Relaxed surfaces of CuPt4 (I4/m)

Miller indices refer to the conventional cell with roughly a = 6.1 Å, c = 3.9 Å. A slab's termination, or an adsorbate's site, needn't be the most stable one. Unless it was free, the lattice is the bulk crystal's, which may come from another functional.

A (121) slab (6 Cu and 24 Pt atoms), relaxed in r2SCAN:
30
Lattice="4.7525 0 0 2.3875 6.8661 0 0 0 25.4737" pbc="T T F"
Pt 1.536 0.05 7.138
Cu 3.95 1.4 7.143
Pt 1.577 2.759 7.147
Pt 4 4.137 7.112
Pt 6.339 5.468 7.171
Pt 3.148 2.781 9.345
Pt 3.193 0.012 9.373
Pt 0.771 1.363 9.398
Cu 5.529 4.122 9.382
Pt 3.174 5.469 9.422
Cu 0.007 0.006 11.631
Pt 2.399 1.349 11.632
Pt 4.774 2.747 11.583
Pt 2.349 4.111 11.64
Pt 4.746 5.516 11.61
Pt 3.946 1.402 13.841
Cu 1.585 2.746 13.843
Pt 6.383 5.507 13.834
Pt 1.57 0.005 13.891
Pt 3.986 4.102 13.863
Pt 0.821 1.389 16.076
Pt 3.152 2.74 16.101
Pt 5.557 4.148 16.051
Cu 3.203 5.496 16.091
Pt 5.583 6.837 16.129
Cu 2.394 1.352 18.331
Pt 4.808 2.702 18.336
Pt 2.393 4.149 18.303
Pt 2.402 6.859 18.327
Pt 4.732 5.481 18.362

A (132) slab (16 Cu and 64 Pt atoms), relaxed in r2SCAN:
80
Lattice="4.7525 0 0 1.6142 22.414 0 0 0 25.2057" pbc="T T F"
Cu 0.029 0.27 7.336
Pt 2.406 1.507 7.602
Pt 4.831 2.828 7.741
Pt 5.534 12.771 7.664
Pt 3.222 14.047 7.734
Pt 2.419 4.13 8.009
Pt 5.571 15.377 7.972
Pt 3.164 16.709 8.202
Pt 4.761 5.48 8.253
Cu 5.592 17.998 8.432
Cu 2.428 6.762 8.485
Pt 4.825 8.066 8.738
Pt 3.244 19.283 8.673
Pt 5.665 20.621 8.838
Pt 2.496 9.377 8.955
Pt 4.846 10.682 9.163
Pt 3.275 21.888 9.176
Pt 2.515 12.062 9.491
Pt 4.003 0.909 9.657
Cu 1.603 2.264 9.975
Cu 4.773 13.476 9.976
Pt 3.98 3.576 10.239
Pt 2.379 14.766 10.197
Pt 4.789 16.193 10.417
Pt 1.634 4.975 10.457
Pt 3.957 6.301 10.726
Pt 2.376 17.514 10.676
Pt 1.586 7.69 10.933
Pt 4.759 18.915 10.865
Cu 2.393 20.211 11.146
Cu 3.986 8.993 11.202
Pt 1.631 10.297 11.494
Pt 4.794 21.495 11.505
Pt 4.031 11.628 11.746
Pt 0.852 0.425 11.794
Pt 3.187 1.749 12.141
Pt 1.612 12.953 12.074
Pt 3.976 14.36 12.316
Pt 0.807 3.151 12.357
Cu 3.188 4.494 12.631
Cu 1.609 15.704 12.575
Pt 3.99 17.047 12.848
Pt 0.821 5.838 12.889
Pt 3.185 7.245 13.132
Pt 1.61 18.449 13.065
Pt 3.945 19.773 13.412
Pt 0.767 8.57 13.46
Pt 3.166 9.901 13.712
Pt 1.617 21.117 13.701
Cu 0.812 11.205 14.003
Cu 4.019 22.401 14.06
Pt 4.791 1.283 14.34
Pt 3.211 12.508 14.273
Pt 2.422 2.684 14.53
Pt 5.593 13.897 14.479
Pt 3.164 15.223 14.749
Pt 4.761 4.005 14.788
Pt 2.418 5.432 15.008
Pt 5.57 16.622 14.967
Cu 4.777 6.722 15.23
Cu 3.195 17.934 15.23
Pt 5.547 19.289 15.548
Pt 2.283 8.136 15.715
Pt 4.704 9.516 16.043
Pt 3.137 20.724 16.03
Pt 2.302 10.821 16.251
Pt 5.5 21.991 16.367
Pt 1.554 0.915 16.533
Pt 4.725 12.132 16.468
Cu 2.37 13.436 16.72
Cu 3.958 2.2 16.774
Pt 1.633 3.489 17.004
Pt 4.789 14.718 16.953
Pt 3.979 4.821 17.234
Pt 2.379 16.068 17.197
Pt 1.576 6.151 17.472
Pt 4.016 7.427 17.542
Pt 4.719 17.37 17.464
Pt 2.391 18.691 17.604
Cu 4.769 19.928 17.87

A (231) slab (14 Cu and 56 Pt atoms), relaxed in r2SCAN:
70
Lattice="4.7525 0 0 -1.5466 19.7509 0 0 0 25.1286" pbc="T T F"
Cu 3.211 19.557 7.357
Pt 1.553 8.338 7.616
Pt 0.83 18.328 7.563
Pt 3.224 16.993 7.835
Pt 3.972 7.063 7.879
Pt 0.883 15.665 8.027
Pt 1.628 5.712 8.06
Pt 3.233 14.39 8.348
Pt 3.976 4.455 8.37
Cu 1.604 3.168 8.646
Cu 0.853 13.094 8.613
Pt 3.979 1.88 8.863
Pt 3.206 11.818 8.897
Pt 0.867 10.458 9.147
Pt 1.625 0.589 9.228
Pt 3.283 9.172 9.465
Pt 2.45 18.988 9.687
Pt 0.782 7.726 10.031
Pt 0.019 17.606 10.023
Cu 3.141 6.366 10.271
Cu 2.384 16.255 10.255
Pt 0.769 5.039 10.537
Pt 0.017 14.944 10.513
Pt 2.4 13.567 10.847
Pt 3.149 3.658 10.867
Pt 0.093 12.233 11.092
Pt 0.817 2.349 11.158
Pt 2.453 10.883 11.438
Pt 3.181 1.033 11.526
Cu 0.052 9.607 11.754
Cu -0.741 19.488 11.828
Pt 2.421 8.265 12.053
Pt 1.61 18.137 12.111
Pt 0.003 6.912 12.445
Pt -0.781 16.787 12.451
Pt 2.408 5.533 12.684
Pt 1.644 15.408 12.678
Pt -0.746 14.058 13.017
Pt -0.011 4.179 13.076
Cu 1.605 12.707 13.301
Cu 2.358 2.838 13.374
Pt -0.771 11.411 13.602
Pt -0.043 1.562 13.691
Pt 2.317 0.212 14.036
Pt 1.593 10.095 13.97
Pt 4.013 8.786 14.262
Pt 3.216 18.628 14.281
Pt 1.641 7.406 14.592
Pt 0.846 17.252 14.616
Cu 4.022 6.079 14.857
Cu 3.232 15.941 14.874
Pt 1.628 4.718 15.097
Pt 0.844 14.589 15.106
Pt 3.166 13.207 15.441
Pt 3.879 3.272 15.663
Pt 0.785 11.856 15.901
Pt 1.543 1.987 15.981
Pt 3.956 0.626 16.232
Pt 3.184 10.565 16.265
Cu 0.806 9.276 16.482
Cu 0.011 19.101 16.515
Pt 3.186 7.99 16.758
Pt 2.383 17.806 16.781
Pt 0.782 6.732 17.069
Pt -0.019 16.53 17.102
Pt 3.191 5.381 17.25
Pt 2.392 15.203 17.294
Pt 0.857 4.107 17.513
Pt 0.033 13.868 17.566
Cu 2.405 12.638 17.771

A (132) slab (8 Cu and 32 Pt atoms), relaxed in r2SCAN with the first 16 atoms held:
40
Lattice="4.7525 0 0 -1.5691 11.207 0 0 0 24.9196" pbc="T T F"
Pt 1.622 4.947 10.384
Pt -0.804 6.276 10.702
Pt 1.582 7.657 10.944
Cu -0.773 8.975 11.23
Pt 1.624 10.293 11.516
Pt 0.826 0.468 11.757
Pt 3.153 1.796 12.076
Pt 0.786 3.177 12.317
Cu 3.183 4.496 12.603
Pt 0.828 5.814 12.889
Pt 3.214 7.195 13.13
Pt 0.788 8.523 13.449
Pt 3.174 9.905 13.69
Cu 2.388 0.016 13.976
Pt 0.032 1.334 14.262
Pt 2.418 2.716 14.503
Cu 0.023 0.214 7.339
Pt 2.384 1.459 7.566
Pt 0.057 2.792 7.687
Pt 2.399 4.096 7.942
Pt -0.015 5.455 8.207
Cu 2.407 6.747 8.468
Pt 0.057 8.037 8.742
Pt 2.474 9.368 8.897
Pt 0.076 10.649 9.207
Pt 3.972 0.894 9.626
Cu 1.573 2.258 9.916
Pt 3.964 3.57 10.178
Pt 0.009 4.019 14.782
Pt 2.426 5.432 15.016
Cu 0.041 6.719 15.243
Pt 2.315 8.132 15.701
Pt -0.02 9.512 16.008
Pt 2.328 10.821 16.221
Pt 1.571 0.922 16.453
Cu 3.974 2.215 16.736
Pt 1.648 3.495 16.993
Pt 3.996 4.831 17.237
Pt 1.594 6.162 17.478
Pt -0.717 7.441 17.547

A (141) slab (16 Cu and 64 Pt atoms), relaxed in r2SCAN:
80
Lattice="7.262 0 0 -1.0712 14.4992 0 0 0 25.3339" pbc="T T F"
Cu -0.004 0.227 7.37
Pt 4.706 1.008 7.627
Pt 4.104 8.277 7.625
Pt 2.155 1.818 7.804
Pt 1.608 9.106 7.85
Pt 6.862 2.683 8.005
Pt 6.321 9.906 8.016
Pt 4.183 3.496 8.21
Pt 3.653 10.763 8.191
Cu 1.616 4.327 8.47
Cu 1.059 11.587 8.451
Pt 5.697 12.437 8.688
Pt 6.241 5.149 8.785
Pt 3.643 6.014 8.931
Pt 3.1 13.253 8.905
Pt 1.119 6.848 9.193
Pt 0.603 14.086 9.203
Pt 5.776 7.64 9.548
Pt 6.241 0.386 9.691
Cu 3.643 1.31 9.986
Cu 3.122 8.548 9.993
Pt 1.041 2.147 10.247
Pt 0.495 9.397 10.248
Pt 5.702 3.017 10.516
Pt 5.168 10.269 10.489
Pt 3.154 3.905 10.697
Pt 2.618 11.154 10.676
Pt 0.543 4.727 10.942
Pt -0.007 11.988 10.909
Cu 5.174 5.593 11.261
Cu 4.636 12.819 11.266
Pt 2.6 6.438 11.559
Pt 2.061 13.692 11.55
Pt -0.035 7.242 11.846
Pt 0.51 -0.001 11.875
Pt 4.703 8.137 12.112
Pt 5.222 0.895 12.154
Pt 2.593 1.713 12.384
Pt 2.066 8.954 12.366
Cu 0 2.592 12.673
Cu -0.536 9.845 12.661
Pt 4.133 10.724 12.949
Pt 4.661 3.483 12.968
Pt 2.023 4.3 13.222
Pt 1.504 11.542 13.18
Pt 6.761 5.195 13.488
Pt 6.217 12.438 13.459
Pt 4.126 6 13.775
Pt 3.594 13.244 13.784
Cu 1.552 6.844 14.073
Cu 1.019 14.117 14.068
Pt 6.733 0.449 14.425
Pt 6.184 7.71 14.392
Pt 3.572 8.532 14.637
Pt 4.108 1.283 14.657
Pt 1.558 2.168 14.845
Pt 1.025 9.42 14.818
Pt 6.231 3.04 15.086
Pt 5.686 10.29 15.087
Cu 3.605 3.889 15.341
Cu 3.083 11.127 15.348
Pt 0.485 12.051 15.643
Pt 0.95 4.797 15.786
Pt 5.608 5.59 16.141
Pt 5.052 12.85 16.131
Pt 3.084 6.424 16.403
Pt 2.555 13.684 16.429
Pt 0.486 7.288 16.549
Pt 1.03 0 16.646
Cu 5.667 0.85 16.883
Cu 5.111 8.11 16.864
Pt 3.074 1.674 17.143
Pt 2.543 8.941 17.123
Pt 0.405 2.531 17.318
Pt -0.135 9.754 17.329
Pt 5.118 3.331 17.484
Pt 4.571 10.619 17.53
Pt 2.623 4.16 17.709
Pt 2.02 11.429 17.707
Cu -0.532 12.21 17.964

A (100) slab (10 Cu and 40 Pt atoms), relaxed in r2SCAN:
50
Lattice="6.1325 0 0 0 7.7791 0 0 0 29.5512" pbc="T T F"
Cu 0.014 0 7.396
Pt 4.304 1.882 7.877
Pt 4.303 5.897 7.879
Pt 2.488 0.001 8.37
Pt 2.602 3.889 8.39
Pt 0.772 1.998 8.828
Pt 0.772 5.781 8.827
Pt 5.016 3.889 9.452
Pt 4.913 0.001 9.615
Cu 3.063 1.951 10.219
Cu 3.06 5.829 10.222
Pt 1.224 0.001 10.799
Pt 1.234 3.889 10.787
Pt 5.499 1.963 11.399
Pt 5.498 5.816 11.395
Pt 3.718 0 12.031
Pt 3.73 3.889 12.002
Pt 1.839 1.947 12.589
Pt 1.835 5.832 12.591
Cu 0.006 3.891 13.237
Cu 0.006 7.778 13.234
Pt 4.294 1.952 13.896
Pt 4.294 5.828 13.89
Pt 2.419 0 14.485
Pt 2.415 3.889 14.478
Pt 0.647 1.945 15.066
Pt 0.652 5.835 15.074
Pt 4.905 3.896 15.661
Pt 4.905 7.772 15.656
Cu 3.06 1.946 16.318
Cu 3.06 5.833 16.314
Pt 1.231 3.892 16.96
Pt 1.227 7.777 16.963
Pt 5.481 1.945 17.52
Pt 5.469 5.835 17.55
Pt 3.7 3.908 18.156
Pt 3.7 7.761 18.152
Pt 1.842 1.944 18.752
Pt 1.832 5.835 18.764
Cu 0.006 3.895 19.329
Cu 0.003 7.773 19.332
Pt 4.286 1.944 19.937
Pt 4.183 5.835 20.1
Pt 2.294 3.943 20.725
Pt 2.294 7.726 20.723
Pt 0.578 1.944 21.182
Pt 0.464 5.835 21.161
Pt 4.895 0.063 21.674
Pt 4.896 3.827 21.672
Cu 3.053 1.944 22.156

A (310) slab (6 Cu and 24 Pt atoms), relaxed in r2SCAN:
30
Lattice="3.8896 0 0 1.9448 9.6963 0 0 0 23.9857" pbc="T T F"
Pt 3.89 0.054 7.152
Pt 1.945 1.996 7.221
Pt 3.89 3.857 7.225
Pt 1.945 5.712 7.206
Cu 3.89 7.786 7.213
Pt 3.89 5.832 9.038
Pt 1.945 7.788 9.036
Pt 3.89 1.937 9.131
Cu 1.945 3.871 9.124
Pt 3.89 9.66 9.096
Pt 1.945 1.937 11.002
Pt 3.89 3.916 11.029
Pt 1.945 5.8 11.008
Pt 3.89 7.746 11.043
Cu 1.945 9.681 11.025
Pt 1.945 7.768 12.942
Pt 1.945 0.018 12.978
Pt 3.89 1.902 12.957
Pt 1.945 3.881 12.983
Cu 3.89 5.833 12.96
Cu 1.945 1.947 14.861
Pt 3.89 3.881 14.855
Pt 1.945 5.855 14.89
Pt 3.89 7.726 14.95
Pt 1.945 9.682 14.948
Pt 1.945 0.106 16.78
Pt 3.89 1.96 16.76
Pt 1.945 3.822 16.765
Pt 3.89 5.764 16.834
Cu 1.945 7.728 16.773

A (231) slab (7 Cu and 28 Pt atoms), relaxed in r2SCAN with the first 13 atoms held:
35
Lattice="4.7525 0 0 -0.7733 9.8755 0 0 0 24.8387" pbc="T T F"
Pt 0.786 5.06 10.517
Pt 3.153 3.704 10.874
Pt 0.826 2.364 11.138
Pt 3.193 1.007 11.495
Cu 0.023 9.566 11.785
Pt 2.378 8.248 12.075
Pt -0.008 6.892 12.432
Pt 2.418 5.552 12.696
Pt 0.032 4.196 13.054
Cu 2.388 2.879 13.343
Pt -0.01 1.561 13.633
Pt 2.357 0.205 13.991
Pt 4.01 8.741 14.255
Cu 3.976 9.678 7.337
Pt 1.584 8.438 7.54
Pt 3.979 7.099 7.819
Pt 1.636 5.775 8.033
Pt 3.982 4.495 8.36
Cu 1.611 3.207 8.642
Pt 3.977 1.906 8.87
Pt 1.622 0.602 9.199
Pt 3.212 9.107 9.648
Pt 0.778 7.721 9.996
Cu 3.151 6.374 10.245
Pt 1.637 7.386 14.605
Cu 4.039 6.063 14.868
Pt 1.648 4.714 15.106
Pt 3.92 3.279 15.624
Pt 1.584 1.998 15.929
Pt 3.997 0.643 16.186
Cu 0.826 9.261 16.485
Pt 3.202 7.964 16.76
Pt 0.8 6.713 17.098
Pt 3.211 5.358 17.264
Pt 0.875 4.083 17.515

A (101) slab (10 Cu and 40 Pt atoms), relaxed in r2SCAN:
50
Lattice="4.7525 0 0 -1.5917 9.3707 0 0 0 30.6431" pbc="T T F"
Cu 2.997 9.357 7.366
Pt 3.122 2.114 7.958
Pt 2.323 6.879 7.967
Pt 1.585 4.391 8.409
Pt 0.643 9.006 8.351
Pt 0.757 1.824 8.936
Pt -0.054 6.442 8.913
Pt 3.932 3.958 9.665
Pt 3.105 8.604 9.808
Cu 3.134 1.341 10.452
Cu 2.349 6.03 10.452
Pt 1.604 3.491 11.035
Pt 0.782 8.181 11.079
Pt 0.764 0.987 11.687
Pt -0.028 5.658 11.666
Pt 3.971 3.085 12.358
Pt 3.165 7.756 12.395
Pt 3.126 0.528 13.024
Pt 2.334 5.207 13.009
Cu 1.568 2.691 13.668
Cu 0.768 7.369 13.694
Pt 0.005 4.854 14.337
Pt 0.799 0.165 14.353
Pt 3.925 2.311 14.967
Pt 3.127 6.994 14.985
Pt 2.376 4.412 15.658
Pt 1.578 9.095 15.676
Pt 1.543 1.87 16.29
Pt 0.746 6.552 16.306
Cu -0.018 4.037 16.949
Cu -0.818 8.715 16.975
Pt 3.968 1.508 17.619
Pt 3.17 6.199 17.634
Pt 2.338 3.65 18.248
Pt 1.532 8.321 18.285
Pt 1.578 1.048 18.957
Pt 0.778 5.748 18.977
Pt -0.032 3.225 19.564
Pt -0.853 7.915 19.608
Cu 3.96 0.694 20.191
Cu 3.154 5.376 20.191
Pt 2.398 2.802 20.835
Pt 1.571 7.448 20.978
Pt 1.585 0.212 21.707
Pt 0.805 4.964 21.73
Pt -0.834 7.015 22.234
Pt 0.108 2.4 22.292
Pt 3.18 4.527 22.676
Pt 2.381 9.292 22.686
Cu 2.506 2.048 23.277

A (141) slab (8 Cu and 32 Pt atoms), relaxed in r2SCAN with the first 16 atoms held:
40
Lattice="7.2694 0 0 0.535 7.2422 0 0 0 25.0259" pbc="T T F"
Pt 4.704 5.878 10.457
Pt 3.636 3.414 10.709
Pt 2.621 0.852 10.97
Cu 2.096 5.575 11.278
Pt 1.035 3.056 11.586
Pt 7.291 0.494 11.846
Pt 6.757 5.272 12.098
Pt 5.743 2.71 12.359
Cu 4.683 0.191 12.667
Pt 4.157 4.914 12.975
Pt 3.143 2.353 13.235
Pt 2.61 7.13 13.488
Pt 1.596 4.569 13.748
Cu 0.535 2.049 14.056
Pt 7.279 6.772 14.364
Pt 6.265 4.211 14.625
Cu 7.091 0.008 7.362
Pt 6.664 4.742 7.603
Pt 5.666 2.26 7.79
Pt 5.133 7.022 7.967
Pt 4.139 4.405 8.19
Cu 3.124 1.901 8.478
Pt 2.597 6.58 8.712
Pt 1.603 4.048 8.925
Pt 0.581 1.619 9.224
Pt 7.368 6.234 9.659
Cu 6.265 3.7 9.96
Pt 5.21 1.175 10.224
Pt 5.199 1.74 14.834
Pt 4.686 6.459 15.094
Cu 3.638 3.907 15.346
Pt 2.527 1.32 15.794
Pt 2.092 6.03 16.126
Pt 1.077 3.577 16.377
Pt 7.279 1.042 16.55
Cu 6.828 5.733 16.839
Pt 5.818 3.221 17.123
Pt 4.748 0.616 17.318
Pt 4.31 5.374 17.486
Pt 3.3 2.951 17.704
